Relaxed surfaces of Ir6Pd2B8Br3 (P-1)

Miller indices refer to the conventional cell with roughly a = 7.7 Å, b = 7.8 Å, c = 12.0 Å, alpha = 99.2°, beta = 90.0°, gamma = 90.0°. A slab's termination, or an adsorbate's site, needn't be the most stable one. Unless it was free, the lattice is the bulk crystal's, which may come from another functional.

A (001) slab with H added as an adsorbate (16 B, 6 Br, 1 H, 12 Ir and 4 Pd atoms), relaxed in r2SCAN with the first 23 atoms held:
39
Lattice="7.6799 0 0 -0.0001 7.843 0 0 0 23.3673" pbc="T T F"
Br 0.981 3.981 5.911
Br 4.776 3.998 5.916
Br 4.751 0.077 6.07
B 0.976 3.998 7.862
B 4.781 3.999 7.872
B 4.78 0.078 8.008
B 0.964 0.077 8.464
Ir 2.876 4 8.824
Ir 6.717 3.999 8.769
Ir 0.961 2.035 8.943
Ir 4.79 2.018 8.893
Ir 0.961 5.964 8.943
Ir 4.789 5.981 8.893
Pd 2.911 0.078 9.12
Pd 6.683 0.078 9.077
B 6.692 2.227 9.805
B 6.691 5.771 9.804
B 2.899 2.224 9.869
B 2.898 5.774 9.87
B 4.845 1.853 10.998
B 4.845 6.146 10.998
B 1.052 1.85 11.062
B 1.052 6.149 11.063
Pd 4.862 3.999 11.74
Pd 1.032 3.999 11.783
Ir 6.781 2.064 11.91
Ir 6.781 5.935 11.91
Ir 4.864 0.078 12.032
Ir 2.954 2.062 11.968
Ir 2.954 5.937 11.968
Ir 1.032 0.078 12.088
B 2.963 4 12.818
B 6.771 4 12.79
B 6.77 0.078 12.938
B 2.964 0.079 12.983
H 6.751 3.999 13.998
Br 2.991 4.009 14.763
Br 2.967 0.087 14.937
Br 6.761 0.074 14.899

A (001) slab with S added as an adsorbate (16 B, 6 Br, 12 Ir, 4 Pd and 1 S atoms), relaxed in r2SCAN with the first 23 atoms held:
39
Lattice="7.6799 0 0 -0.0001 7.843 0 0 0 23.3673" pbc="T T F"
Br 0.981 3.981 5.911
Br 4.776 3.998 5.916
Br 4.751 0.077 6.07
B 0.976 3.998 7.862
B 4.781 3.999 7.872
B 4.78 0.078 8.008
B 0.964 0.077 8.464
Ir 2.876 4 8.824
Ir 6.717 3.999 8.769
Ir 0.961 2.035 8.943
Ir 4.79 2.018 8.893
Ir 0.961 5.964 8.943
Ir 4.789 5.981 8.893
Pd 2.911 0.078 9.12
Pd 6.683 0.078 9.077
B 6.692 2.227 9.805
B 6.691 5.771 9.804
B 2.899 2.224 9.869
B 2.898 5.774 9.87
B 4.845 1.853 10.998
B 4.845 6.146 10.998
B 1.052 1.85 11.062
B 1.052 6.149 11.063
Pd 1.026 4.009 11.736
Pd 4.876 4.009 11.684
Ir 6.782 5.965 11.925
Ir 4.859 0.081 12.04
Ir 6.78 2.046 12.003
Ir 2.957 2.068 11.962
Ir 2.955 5.935 11.968
Ir 1.041 0.082 12.098
B 2.975 4 12.785
B 6.765 4.08 12.786
B 2.967 0.078 12.983
B 6.764 0.062 12.978
S 6.848 3.078 14.232
Br 2.998 3.997 14.727
Br 6.772 7.271 14.843
Br 2.971 0.116 14.938

A (001) slab (16 B, 6 Br, 12 Ir and 4 Pd atoms), relaxed in r2SCAN with the first 23 atoms held:
38
Lattice="7.6799 0 0 -0.0001 7.843 0 0 0 23.3673" pbc="T T F"
Br 0.981 3.981 5.911
Br 4.776 3.998 5.916
Br 4.751 0.077 6.07
B 0.976 3.998 7.862
B 4.781 3.999 7.872
B 4.78 0.078 8.008
B 0.964 0.077 8.464
Ir 2.876 4 8.824
Ir 6.717 3.999 8.769
Ir 0.961 2.035 8.943
Ir 4.79 2.018 8.893
Ir 0.961 5.964 8.943
Ir 4.789 5.981 8.893
Pd 2.911 0.078 9.12
Pd 6.683 0.078 9.077
B 6.692 2.227 9.805
B 6.691 5.771 9.804
B 2.899 2.224 9.869
B 2.898 5.774 9.87
B 4.845 1.853 10.998
B 4.845 6.146 10.998
B 1.052 1.85 11.062
B 1.052 6.149 11.063
Pd 4.834 4 11.745
Pd 1.059 4 11.795
Ir 6.782 2.043 11.926
Ir 6.782 5.958 11.925
Ir 4.868 0.078 12.044
Ir 2.954 2.059 11.974
Ir 2.954 5.939 11.975
Ir 1.027 0.078 12.1
B 6.778 4 12.404
B 2.965 3.999 12.858
B 2.963 0.078 12.997
B 6.768 0.08 13.009
Br 2.994 3.999 14.796
Br 2.969 0.077 14.952
Br 6.763 0.087 14.96

A (001) slab (16 B, 6 Br, 12 Ir and 4 Pd atoms), relaxed in HSE06+D4 with the first 23 atoms held:
38
Lattice="7.6799 0 0 -0.0001 7.843 0 0 0 23.3673" pbc="T T F"
Br 0.981 3.981 5.911
Br 4.776 3.998 5.916
Br 4.751 0.077 6.07
B 0.976 3.998 7.862
B 4.781 3.999 7.872
B 4.78 0.078 8.008
B 0.964 0.077 8.464
Ir 2.876 4 8.824
Ir 6.717 3.999 8.769
Ir 0.961 2.035 8.943
Ir 4.79 2.018 8.893
Ir 0.961 5.964 8.943
Ir 4.789 5.981 8.893
Pd 2.911 0.078 9.12
Pd 6.683 0.078 9.077
B 6.692 2.227 9.805
B 6.691 5.771 9.804
B 2.899 2.224 9.869
B 2.898 5.774 9.87
B 4.845 1.853 10.998
B 4.845 6.146 10.998
B 1.052 1.85 11.062
B 1.052 6.149 11.063
Pd 1.058 4 11.709
Pd 4.835 4 11.656
Ir 6.782 2.042 11.894
Ir 2.953 2.061 11.945
Ir 2.953 5.939 11.945
Ir 6.782 5.958 11.894
Ir 4.868 0.078 12.002
Ir 1.025 0.078 12.058
B 6.779 4 12.308
B 2.966 4 12.772
B 2.963 0.078 12.932
B 6.766 0.079 12.943
Br 3.002 4 14.7
Br 2.967 0.079 14.874
Br 6.762 0.095 14.881

A (001) slab with H added as an adsorbate (16 B, 6 Br, 1 H, 12 Ir and 4 Pd atoms), relaxed in HSE06+D4 with the first 23 atoms held:
39
Lattice="7.6799 0 0 -0.0001 7.843 0 0 0 23.3673" pbc="T T F"
Br 0.981 3.981 5.911
Br 4.776 3.998 5.916
Br 4.751 0.077 6.07
B 0.976 3.998 7.862
B 4.781 3.999 7.872
B 4.78 0.078 8.008
B 0.964 0.077 8.464
Ir 2.876 4 8.824
Ir 6.717 3.999 8.769
Ir 0.961 2.035 8.943
Ir 4.79 2.018 8.893
Ir 0.961 5.964 8.943
Ir 4.789 5.981 8.893
Pd 2.911 0.078 9.12
Pd 6.683 0.078 9.077
B 6.692 2.227 9.805
B 6.691 5.771 9.804
B 2.899 2.224 9.869
B 2.898 5.774 9.87
B 4.845 1.853 10.998
B 4.845 6.146 10.998
B 1.052 1.85 11.062
B 1.052 6.149 11.063
Pd 4.861 4 11.647
Pd 1.034 4 11.697
Ir 2.953 2.061 11.939
Ir 6.781 2.065 11.882
Ir 2.953 5.938 11.939
Ir 6.781 5.934 11.882
Ir 1.031 0.078 12.047
Ir 4.863 0.078 11.993
B 2.966 4 12.724
B 6.77 4 12.698
B 2.964 0.078 12.908
B 6.767 0.078 12.864
H 6.759 3.999 13.908
Br 2.986 4.004 14.66
Br 6.772 0.077 14.814
Br 2.966 0.083 14.851

A (001) slab with S added as an adsorbate (16 B, 6 Br, 12 Ir, 4 Pd and 1 S atoms), relaxed in HSE06+D4 with the first 23 atoms held:
39
Lattice="7.6799 0 0 -0.0001 7.843 0 0 0 23.3673" pbc="T T F"
Br 0.981 3.981 5.911
Br 4.776 3.998 5.916
Br 4.751 0.077 6.07
B 0.976 3.998 7.862
B 4.781 3.999 7.872
B 4.78 0.078 8.008
B 0.964 0.077 8.464
Ir 2.876 4 8.824
Ir 6.717 3.999 8.769
Ir 0.961 2.035 8.943
Ir 4.79 2.018 8.893
Ir 0.961 5.964 8.943
Ir 4.789 5.981 8.893
Pd 2.911 0.078 9.12
Pd 6.683 0.078 9.077
B 6.692 2.227 9.805
B 6.691 5.771 9.804
B 2.899 2.224 9.869
B 2.898 5.774 9.87
B 4.845 1.853 10.998
B 4.845 6.146 10.998
B 1.052 1.85 11.062
B 1.052 6.149 11.063
Pd 4.88 4.01 11.604
Pd 1.025 4.011 11.653
Ir 2.957 2.067 11.933
Ir 2.955 5.94 11.944
Ir 6.782 5.968 11.905
Ir 1.04 0.085 12.046
Ir 4.864 0.084 11.991
Ir 6.783 2.041 11.97
B 2.977 3.993 12.698
B 6.774 4.074 12.721
B 2.972 0.075 12.911
B 6.764 0.069 12.909
S 6.846 3.074 14.161
Br 2.998 3.849 14.624
Br 6.791 7.176 14.726
Br 2.987 7.791 14.85
